Relaxed structures from a DFT study of an adlayer of EtCp on Rh(211)

They can include metastable forms and reference structures, such as a clean host or a free molecule. Learned potentials proposed many of the starting structures, and made any amorphous part.

A slab (C49H63Rh120), relaxed in rev-vdW-DF2 with the first 60 atoms held:
232
Lattice="13.4753 0 0 -2.6951 13.2031 0 0 0 30" pbc="T T F"
Rh 6.738 0 6
Rh -0.27 1.32 6
Rh 6.199 2.641 6
Rh -0.808 3.961 6
Rh 5.66 5.281 6
Rh -1.347 6.601 6
Rh 5.121 7.922 6
Rh -1.887 9.242 6
Rh 4.582 10.562 6
Rh -2.426 11.883 6
Rh 2.156 0.44 6.778
Rh 8.624 1.76 6.778
Rh 1.617 3.081 6.778
Rh 8.085 4.401 6.778
Rh 1.078 5.721 6.778
Rh 7.546 7.042 6.778
Rh 0.539 8.362 6.778
Rh 7.007 9.682 6.778
Rh 0 11.002 6.778
Rh 6.468 12.323 6.778
Rh 11.05 0.88 7.556
Rh 4.043 2.2 7.556
Rh 10.511 3.521 7.556
Rh 3.504 4.841 7.556
Rh 9.972 6.161 7.556
Rh 2.965 7.482 7.556
Rh 9.433 8.802 7.556
Rh 2.426 10.122 7.556
Rh 8.894 11.443 7.556
Rh 1.887 12.763 7.556
Rh 0 0 8.334
Rh 6.468 1.32 8.334
Rh -0.539 2.641 8.334
Rh 5.929 3.961 8.334
Rh -1.078 5.281 8.334
Rh 5.39 6.601 8.334
Rh -1.617 7.922 8.334
Rh 4.851 9.242 8.334
Rh -2.156 10.562 8.334
Rh 4.312 11.883 8.334
Rh 8.894 0.44 9.112
Rh 1.887 1.76 9.112
Rh 8.355 3.081 9.112
Rh 1.347 4.401 9.112
Rh 7.816 5.721 9.112
Rh 0.808 7.042 9.112
Rh 7.277 8.362 9.112
Rh 0.27 9.682 9.112
Rh 6.738 11.002 9.112
Rh -0.269 12.323 9.112
Rh 4.312 0.88 9.89
Rh 10.78 2.2 9.89
Rh 3.773 3.521 9.89
Rh 10.241 4.841 9.89
Rh 3.234 6.161 9.89
Rh 9.702 7.482 9.89
Rh 2.695 8.802 9.89
Rh 9.163 10.122 9.89
Rh 2.156 11.443 9.89
Rh 8.624 12.763 9.89
Rh 6.733 0.001 10.636
Rh 6.19 2.638 10.638
Rh 4.557 10.555 10.641
Rh 11.039 11.883 10.649
Rh 13.189 1.316 10.657
Rh 12.651 3.953 10.663
Rh 5.636 5.281 10.655
Rh 12.111 6.6 10.67
Rh 5.106 7.908 10.653
Rh 11.572 9.248 10.655
Rh 2.138 0.447 11.425
Rh 8.607 1.758 11.41
Rh 1.605 3.058 11.427
Rh 8.077 4.389 11.396
Rh 1.064 5.711 11.397
Rh 7.515 7.027 11.41
Rh 0.507 8.363 11.407
Rh 6.972 9.682 11.398
Rh -0.02 11.023 11.423
Rh 6.446 12.303 11.417
Rh 11.039 0.875 12.216
Rh 4.023 2.222 12.247
Rh 10.529 3.528 12.228
Rh 3.494 4.836 12.192
Rh 10 6.118 12.21
Rh 2.941 7.502 12.211
Rh 9.431 8.819 12.19
Rh 2.414 10.141 12.212
Rh 8.883 11.426 12.184
Rh 1.863 12.786 12.223
Rh 6.475 1.319 12.989
Rh 12.913 2.654 12.995
Rh 5.948 3.926 12.967
Rh -1.074 5.267 13.022
Rh 4.804 9.21 12.967
Rh 11.311 10.569 12.975
Rh 4.306 11.875 12.986
Rh 10.771 13.197 13.008
Rh 11.837 7.974 13.132
Rh 5.394 6.539 13.18
Rh 8.853 0.409 13.641
Rh 7.228 8.335 13.64
Rh 8.366 3.09 13.736
Rh 1.331 4.375 13.688
Rh 7.855 5.689 13.67
Rh 0.748 7.009 13.721
Rh 0.31 9.741 13.689
Rh 6.634 10.943 13.797
Rh 1.882 1.798 13.911
Rh -0.281 12.357 13.902
Rh 3.091 6.165 14.438
Rh 9.584 7.463 14.376
Rh 4.452 0.937 14.477
Rh 10.703 2.141 14.506
Rh 2.623 8.793 14.517
Rh 9.043 10.063 14.517
Rh 2.226 11.501 14.485
Rh 8.483 12.682 14.543
Rh 3.876 3.604 14.59
Rh 10.336 4.87 14.823
C 10.62 13.158 15.087
C 5.678 6.019 15.279
C -1.341 8.173 15.267
C 0.374 1.298 15.39
H 6.692 6.41 15.533
C -0.392 7.06 15.476
H -0.994 9.201 15.46
C -1.783 12.199 15.458
H -0.305 2.127 15.594
C 5.433 4.602 15.704
H -2.016 11.163 15.709
C 8.252 2.804 15.816
C 4.543 6.772 15.845
H 5.577 9.284 15.816
C 6.436 9.95 15.792
H 9.691 13.017 15.785
H 7.208 2.521 15.944
H 6.284 3.956 15.874
C 10.866 7.798 15.921
C 6.332 11.373 15.878
C 1.654 1.175 16.007
C -1.16 5.926 16.014
H 4.585 7.84 16.023
H 5.389 11.905 16.004
C -0.679 12.939 15.976
C 9.262 1.77 16.107
H 0.599 4.765 16.146
H 0.499 7.285 16.093
C 7.788 9.554 16.228
H 8.949 0.738 16.251
C 8.814 4.077 16.292
C 10.998 6.403 16.347
H 2.976 9.905 16.267
C 7.631 11.902 16.322
C 3.648 5.865 16.505
C 5.093 0.51 16.589
H 4.134 1.055 16.559
H 12.629 3.874 16.607
C 4.291 4.556 16.584
H 8.204 4.923 16.61
H 10.373 8.508 16.592
H 7.995 8.558 16.628
H 0.3 10.027 16.565
C 8.512 10.744 16.589
C 2.481 12.251 16.592
C 10.427 2.379 16.693
C -0.362 4.85 16.695
C 2.354 9.111 16.741
H 1.583 11.622 16.666
H 0.035 12.523 16.683
C 10.137 3.809 16.765
H 1.474 3.011 17.049
H 3.071 2.328 17.124
H 7.629 12.713 17.054
C 2.017 2.062 17.16
H 10.446 6.114 17.24
H 2.862 6.174 17.195
C 1.004 9.447 17.16
C 6.128 0.979 17.434
H 11.535 0.72 17.532
H 12.412 2.228 17.514
H 10.647 4.395 17.521
C 3.573 11.915 17.453
H 10.3 10.051 17.612
H 10.109 11.799 17.57
C 11.413 1.799 17.683
H 6.329 2.014 17.703
H 3.861 10.904 17.733
C 9.548 10.853 17.678
C 2.945 8.441 17.893
H 4.607 2.884 17.968
C 4.335 3.946 17.971
H 3.985 8.136 17.992
C 4.133 13.083 17.978
C -0.085 5.185 18.17
H 0.449 6.144 18.265
H 3.34 4.024 18.439
H 6.37 4.615 18.426
C 0.763 8.942 18.422
H 8.897 0.065 18.501
C 1.706 1.409 18.515
H 0.664 1.053 18.565
H 0.531 4.402 18.64
H -1.369 8.772 18.629
H 2.364 0.547 18.704
H -1.02 5.267 18.747
C 5.353 4.707 18.839
H -0.846 11.212 18.848
H 5.106 5.778 18.896
C 1.992 8.333 18.881
C 5.224 13.154 19.004
C 11.03 2.073 19.147
C 8.889 10.815 19.066
C -0.494 9.091 19.226
H 8.354 9.866 19.221
H 8.159 11.631 19.179
H 1.857 2.128 19.336
H 10.022 1.704 19.379
H 11.053 3.148 19.374
H 5.515 11.02 19.369
H 7.785 0.873 19.598
C -0.708 10.535 19.706
H 11.742 1.576 19.825
H 5.364 4.303 19.863
H 2.137 7.894 19.87
H 9.642 10.921 19.86
C 5.285 11.939 19.93
H -0.454 8.416 20.098
H 0.169 10.889 20.268
H -1.592 10.62 20.356
H 4.322 11.783 20.439
H 6.064 12.065 20.696

A slab (C56H72Rh120), relaxed in rev-vdW-DF2 with the first 60 atoms held:
248
Lattice="13.4753 0 0 -2.6951 13.2031 0 0 0 30" pbc="T T F"
Rh 6.738 0 6
Rh -0.27 1.32 6
Rh 6.199 2.641 6
Rh -0.808 3.961 6
Rh 5.66 5.281 6
Rh -1.347 6.601 6
Rh 5.121 7.922 6
Rh -1.887 9.242 6
Rh 4.582 10.562 6
Rh -2.426 11.883 6
Rh 2.156 0.44 6.778
Rh 8.624 1.76 6.778
Rh 1.617 3.081 6.778
Rh 8.085 4.401 6.778
Rh 1.078 5.721 6.778
Rh 7.546 7.042 6.778
Rh 0.539 8.362 6.778
Rh 7.007 9.682 6.778
Rh 0 11.002 6.778
Rh 6.468 12.323 6.778
Rh 11.05 0.88 7.556
Rh 4.043 2.2 7.556
Rh 10.511 3.521 7.556
Rh 3.504 4.841 7.556
Rh 9.972 6.161 7.556
Rh 2.965 7.482 7.556
Rh 9.433 8.802 7.556
Rh 2.426 10.122 7.556
Rh 8.894 11.443 7.556
Rh 1.887 12.763 7.556
Rh 0 0 8.334
Rh 6.468 1.32 8.334
Rh -0.539 2.641 8.334
Rh 5.929 3.961 8.334
Rh -1.078 5.281 8.334
Rh 5.39 6.601 8.334
Rh -1.617 7.922 8.334
Rh 4.851 9.242 8.334
Rh -2.156 10.562 8.334
Rh 4.312 11.883 8.334
Rh 8.894 0.44 9.112
Rh 1.887 1.76 9.112
Rh 8.355 3.081 9.112
Rh 1.347 4.401 9.112
Rh 7.816 5.721 9.112
Rh 0.808 7.042 9.112
Rh 7.277 8.362 9.112
Rh 0.27 9.682 9.112
Rh 6.738 11.002 9.112
Rh -0.269 12.323 9.112
Rh 4.312 0.88 9.89
Rh 10.78 2.2 9.89
Rh 3.773 3.521 9.89
Rh 10.241 4.841 9.89
Rh 3.234 6.161 9.89
Rh 9.702 7.482 9.89
Rh 2.695 8.802 9.89
Rh 9.163 10.122 9.89
Rh 2.156 11.443 9.89
Rh 8.624 12.763 9.89
Rh 13.196 1.319 10.642
Rh 12.65 3.961 10.647
Rh 5.115 7.918 10.648
Rh -2.425 11.882 10.623
Rh 6.197 2.645 10.653
Rh 5.647 5.276 10.656
Rh 12.106 6.615 10.672
Rh -1.884 9.233 10.652
Rh 4.572 10.559 10.653
Rh 4.024 13.199 10.653
Rh 2.129 0.445 11.416
Rh 8.604 1.757 11.436
Rh 1.604 3.065 11.419
Rh 8.067 4.379 11.44
Rh 1.044 5.722 11.417
Rh 7.517 7.047 11.446
Rh 0.517 8.356 11.421
Rh 6.992 9.672 11.408
Rh -0.019 11.013 11.395
Rh 6.44 12.316 11.431
Rh 11.045 0.862 12.188
Rh 4.036 2.206 12.177
Rh 10.488 3.522 12.221
Rh 3.506 4.841 12.206
Rh 9.975 6.151 12.205
Rh 2.965 7.468 12.212
Rh 9.432 8.799 12.188
Rh 2.414 10.143 12.207
Rh 8.888 11.461 12.176
Rh 1.892 12.765 12.212
Rh 6.443 1.324 12.99
Rh 12.918 2.64 12.98
Rh 5.912 3.942 13.041
Rh 12.358 5.251 12.996
Rh 5.389 6.567 12.99
Rh 4.837 9.228 13.011
Rh 11.314 10.58 12.969
Rh 4.287 11.918 12.983
Rh 10.772 13.2 12.995
Rh -1.622 7.991 13.321
Rh 8.915 0.442 13.743
Rh 1.301 4.407 13.661
Rh 7.789 5.696 13.702
Rh 0.286 9.733 13.707
Rh -0.279 12.312 13.667
Rh 1.772 1.738 13.839
Rh 0.804 6.969 13.763
Rh 6.725 11.009 13.768
Rh 8.285 3.049 13.914
Rh 7.213 8.34 13.887
Rh 9.583 7.427 14.403
Rh 9.181 10.12 14.359
Rh 4.26 0.908 14.45
Rh 10.821 2.204 14.47
Rh 3.631 3.508 14.477
Rh 3.328 6.179 14.499
Rh 2.595 8.787 14.531
Rh 8.732 12.732 14.526
Rh 10.228 4.864 14.563
Rh 2.115 11.445 14.562
C 4.758 9.255 15.123
C 5.258 10.636 15.303
H 4.566 11.467 15.431
C -0.449 6.96 15.548
C -1.128 8.269 15.486
C 5.883 8.38 15.546
H -0.967 6.012 15.59
C -0.026 9.258 15.697
C 8.619 0.74 15.815
C 7.778 1.951 15.822
H 3.853 9.045 15.829
C 2.105 0.994 15.947
H 5.828 1.128 15.905
C 1.276 2.169 15.884
H 5.708 7.372 15.909
C 6.57 10.591 15.858
H -1.873 11.62 15.869
H 12.769 3 16.022
C 0.898 7.122 15.969
H 1.685 0.01 16.089
C 8.604 3.09 16.065
C 1.204 8.546 16.115
C 6.953 9.182 16.056
C 9.955 1.189 16.24
H 12.862 1.23 16.162
H 5.911 2.87 16.197
C 2.17 3.303 16.18
H 5.998 4.939 16.209
H 10.701 6.435 16.189
H 10.219 8.132 16.201
H 11.001 9.706 16.225
H -0.269 10.182 16.226
H 9.129 10.659 16.184
H 5.504 13.021 16.23
H 3.333 5.158 16.332
C 3.448 1.346 16.368
C 6.419 1.924 16.409
C -0.113 2.169 16.448
C 9.953 2.608 16.386
H 1.467 6.327 16.445
C 11.195 8.644 16.406
H 6.99 11.4 16.44
C 9.418 11.746 16.367
C 3.462 2.804 16.535
H 8.194 4.002 16.486
H 1.749 4.241 16.547
H 2.821 12.596 16.497
C 4.024 5.989 16.572
C 10.862 11.845 16.638
C 10.541 5.497 16.733
H 10.663 0.559 16.773
C 2.436 11.603 16.787
C 5.374 5.507 16.9
H 10.641 3.143 17.033
H 1.771 8.918 16.976
H 3.995 0.695 17.052
H 4.166 3.335 17.176
H -0.777 4.918 17.201
H 7.902 7.653 17.197
C 7.75 8.738 17.255
H 8.744 9.2 17.31
H 0.268 12.067 17.255
H 8.403 5.815 17.375
H 4.44 10.691 17.432
C 11.668 5.002 17.534
C 9.403 5.476 17.639
C 3.379 10.825 17.618
C 1.19 11.582 17.56
C 8.806 12.083 17.687
C 3.588 6.729 17.759
C 6.489 1.664 17.922
H 2.604 7.164 17.91
C 11.516 8.445 17.893
H 7.746 12.07 17.927
C -2.407 12.216 17.934
C -0.04 2.285 17.978
H 6.953 0.691 18.147
H -0.99 8.91 18.13
C 5.68 5.907 18.175
H 11.566 7.384 18.169
H 0.347 3.266 18.292
H 0.631 1.515 18.385
H 5.486 1.667 18.375
H 12.442 2.153 18.428
H 7.082 2.451 18.415
H -1.448 12.404 18.417
H 5.946 8.713 18.472
H 10.749 8.936 18.513
C 6.975 9.09 18.534
C 9.784 12.362 18.598
H 6.604 5.702 18.716
C 4.559 6.642 18.731
H 6.939 10.177 18.692
C 2.733 10.389 18.741
C 1.355 10.842 18.71
C 11.206 4.677 18.784
C 9.785 4.954 18.856
H 7.46 8.639 19.413
H -0.656 10.68 19.446
H 11.8 4.274 19.606
H 3.182 9.815 19.553
H 10.479 0.701 19.835
H 7.918 4.49 19.807
C 0.376 10.61 19.821
C 9.614 12.738 20.039
C 8.951 4.755 20.086
C 4.46 7.11 20.157
H 2.333 7.617 20.185
H 4.808 8.157 20.243
H 0.496 9.583 20.211
H 12.969 0.393 20.261
H 7.511 12.21 20.304
C 8.18 13.073 20.441
H 8.504 6.856 20.461
H 0.403 12.639 20.623
H 9.345 3.895 20.656
H 2.693 5.964 20.72
C 3.052 7.004 20.748
H 9.997 11.913 20.669
H 5.165 6.521 20.77
C 8.932 5.994 20.995
C 0.566 11.608 20.974
H 9.952 6.268 21.302
H 1.587 11.555 21.38
H 10.821 0.166 21.498
H 3.036 7.347 21.793
H -0.14 11.407 21.794
H 8.334 5.817 21.902

A slab (C56H72Rh120), relaxed in rev-vdW-DF2 with the first 60 atoms held:
248
Lattice="13.4753 0 0 -2.6951 13.2031 0 0 0 30" pbc="T T F"
Rh 6.738 0 6
Rh -0.27 1.32 6
Rh 6.199 2.641 6
Rh -0.808 3.961 6
Rh 5.66 5.281 6
Rh -1.347 6.601 6
Rh 5.121 7.922 6
Rh -1.887 9.242 6
Rh 4.582 10.562 6
Rh -2.426 11.883 6
Rh 2.156 0.44 6.778
Rh 8.624 1.76 6.778
Rh 1.617 3.081 6.778
Rh 8.085 4.401 6.778
Rh 1.078 5.721 6.778
Rh 7.546 7.042 6.778
Rh 0.539 8.362 6.778
Rh 7.007 9.682 6.778
Rh 0 11.002 6.778
Rh 6.468 12.323 6.778
Rh 11.05 0.88 7.556
Rh 4.043 2.2 7.556
Rh 10.511 3.521 7.556
Rh 3.504 4.841 7.556
Rh 9.972 6.161 7.556
Rh 2.965 7.482 7.556
Rh 9.433 8.802 7.556
Rh 2.426 10.122 7.556
Rh 8.894 11.443 7.556
Rh 1.887 12.763 7.556
Rh 0 0 8.334
Rh 6.468 1.32 8.334
Rh -0.539 2.641 8.334
Rh 5.929 3.961 8.334
Rh -1.078 5.281 8.334
Rh 5.39 6.601 8.334
Rh -1.617 7.922 8.334
Rh 4.851 9.242 8.334
Rh -2.156 10.562 8.334
Rh 4.312 11.883 8.334
Rh 8.894 0.44 9.112
Rh 1.887 1.76 9.112
Rh 8.355 3.081 9.112
Rh 1.347 4.401 9.112
Rh 7.816 5.721 9.112
Rh 0.808 7.042 9.112
Rh 7.277 8.362 9.112
Rh 0.27 9.682 9.112
Rh 6.738 11.002 9.112
Rh -0.269 12.323 9.112
Rh 4.312 0.88 9.89
Rh 10.78 2.2 9.89
Rh 3.773 3.521 9.89
Rh 10.241 4.841 9.89
Rh 3.234 6.161 9.89
Rh 9.702 7.482 9.89
Rh 2.695 8.802 9.89
Rh 9.163 10.122 9.89
Rh 2.156 11.443 9.89
Rh 8.624 12.763 9.89
Rh 13.198 1.324 10.633
Rh 6.188 2.64 10.649
Rh 12.658 3.961 10.646
Rh 5.653 5.283 10.641
Rh 12.112 6.598 10.642
Rh 11.588 9.24 10.63
Rh -2.419 11.883 10.624
Rh 4.034 13.193 10.641
Rh 5.113 7.927 10.656
Rh 4.57 10.556 10.671
Rh 2.136 0.45 11.429
Rh 8.604 1.749 11.412
Rh 1.601 3.071 11.403
Rh 8.061 4.394 11.409
Rh 1.038 5.732 11.412
Rh 7.524 7.048 11.431
Rh 0.516 8.359 11.437
Rh 6.995 9.679 11.424
Rh -0.018 10.976 11.437
Rh 6.443 12.31 11.466
Rh 11.033 0.884 12.199
Rh 4.035 2.198 12.223
Rh 10.494 3.521 12.2
Rh 3.504 4.845 12.171
Rh 9.98 6.145 12.194
Rh 2.962 7.479 12.193
Rh 9.423 8.806 12.196
Rh 2.401 10.131 12.226
Rh 8.899 11.456 12.2
Rh 1.891 12.748 12.194
Rh 0.006 0.007 12.944
Rh 6.447 1.334 12.955
Rh 12.899 2.64 12.972
Rh 5.915 3.968 13.022
Rh 12.374 5.271 13.003
Rh 5.393 6.569 12.978
Rh 11.837 7.915 12.975
Rh 11.305 10.555 12.97
Rh 4.289 11.881 12.991
Rh 4.852 9.232 13.075
Rh 8.304 3.1 13.731
Rh 1.331 4.405 13.654
Rh 7.84 5.705 13.698
Rh -0.304 12.305 13.675
Rh 8.853 0.417 13.819
Rh 0.784 7.032 13.76
Rh 6.739 10.988 13.826
Rh 1.838 1.756 13.856
Rh 7.281 8.309 13.881
Rh 0.172 9.651 13.908
Rh 4.294 0.867 14.41
Rh 3.227 6.13 14.409
Rh 9.699 7.441 14.41
Rh 10.73 2.185 14.496
Rh 2.637 8.796 14.544
Rh 9.24 10.166 14.489
Rh 2.083 11.514 14.53
Rh 8.716 12.787 14.471
Rh 3.738 3.517 14.551
Rh 10.297 4.834 14.558
C 4.902 9.207 15.194
H 0.278 0.028 15.359
C 5.9 8.172 15.527
C 5.539 10.507 15.507
H 6.724 0.605 15.564
C 7.706 1.068 15.563
H -0.247 2.114 15.602
C 0.761 2.536 15.6
H -2.149 10.775 15.575
C 7.853 2.537 15.699
C 0.992 3.987 15.653
H 5.605 7.15 15.785
C -0.401 8.395 15.832
H 3.962 9.076 15.816
H 4.911 11.35 15.78
C 0.552 7.279 15.859
C 8.92 0.429 15.983
C 1.941 1.87 16.049
H 0.176 4.632 15.962
H 11.238 7.304 15.978
C 7.08 8.799 16.04
C 6.871 10.261 15.978
C 10.315 12.676 15.95
C 9.238 2.737 16.134
H 5.823 3.173 16.095
H 11.983 5.61 16.06
H 11.062 9.054 16.133
C 0.312 9.613 16.057
C 10.435 11.216 16.051
H 4.684 0.58 16.211
C 2.35 4.177 16.188
C 9.879 1.48 16.337
H 0.225 6.337 16.3
C 1.837 7.842 16.307
H 7.066 4.391 16.441
C 11.707 8.216 16.399
C 1.695 9.272 16.415
C 1.944 12.644 16.419
H 6.298 12.637 16.411
H 1.943 0.874 16.478
C 2.925 2.888 16.483
C 6.84 3.311 16.511
H -0.182 10.484 16.474
C 11.262 4.986 16.597
H 7.449 10.945 16.602
H 9.472 3.631 16.696
H 2.65 5.064 16.758
H 2.565 7.262 16.883
H 8.98 8.321 16.936
H -0.268 12.428 16.947
H 7.749 7.049 17.02
H 10.654 1.33 17.077
H 9.621 6.446 17.1
C 7.907 8.136 17.105
H 2.304 9.914 17.055
H 4.133 12.519 17.095
H 12.605 3.241 17.182
C 9.813 13.135 17.199
C 0.768 12.335 17.265
C 3.088 12.329 17.31
C 11.761 3.878 17.418
C 10.191 5.573 17.386
C 9.97 10.873 17.363
H 12.437 0.977 17.5
H 4.397 1.83 17.684
C 3.733 2.704 17.738
H 9.956 9.881 17.802
H 4.359 3.595 17.885
C -1.65 8.098 17.929
C 6.93 2.835 17.972
C 9.562 12.033 18.045
H 6.62 1.782 18.064
H 5.674 5.979 18.102
H -1.056 7.219 18.217
H 7.965 2.913 18.336
H -1.167 8.998 18.341
H 10.838 7.988 18.398
H 3.848 7.925 18.462
C 7.515 8.613 18.51
C 2.635 11.843 18.508
C 1.182 11.85 18.473
H 6.295 3.436 18.632
C 11.026 3.819 18.577
C 10.023 4.861 18.56
H 7.681 9.693 18.621
H 6.457 8.399 18.721
H 2.166 1.657 18.86
H 6.895 11.861 18.91
C 2.802 2.551 18.954
C 5.02 6.107 18.966
H 10.098 0.353 19.075
H 2.156 3.436 19.066
C 4.061 7.099 19.141
H 1.447 8.464 19.204
H 8.184 5.696 19.283
H 8.115 8.097 19.275
H 4.519 11.29 19.34
H 0.533 11.503 19.279
H 11.169 3.104 19.391
C 9.008 12.107 19.438
C 7.535 12.546 19.49
C 9.067 5.162 19.674
C 3.479 11.437 19.676
H 3.398 2.454 19.873
H 0.714 6.988 19.868
H 9.121 11.127 19.927
H 9.61 12.82 20.028
H 8.688 4.22 20.107
C 1.166 7.955 20.138
H 3.136 10.462 20.064
C 5.029 5.283 20.158
H 5.684 4.433 20.342
C 3.452 6.905 20.432
H 10.07 6.959 20.416
H 6.528 0.237 20.463
H 7.164 12.555 20.526
H 0.398 8.566 20.638
C 9.713 5.989 20.796
C 3.444 12.471 20.811
C 4.068 5.775 21.035
C 2.383 7.742 21.048
H 10.581 5.464 21.222
H 2.415 12.633 21.166
H 2.797 8.734 21.322
H 8.994 6.18 21.606
H 4.051 12.141 21.666
H 3.821 5.378 22.018
H 2.065 7.28 21.996
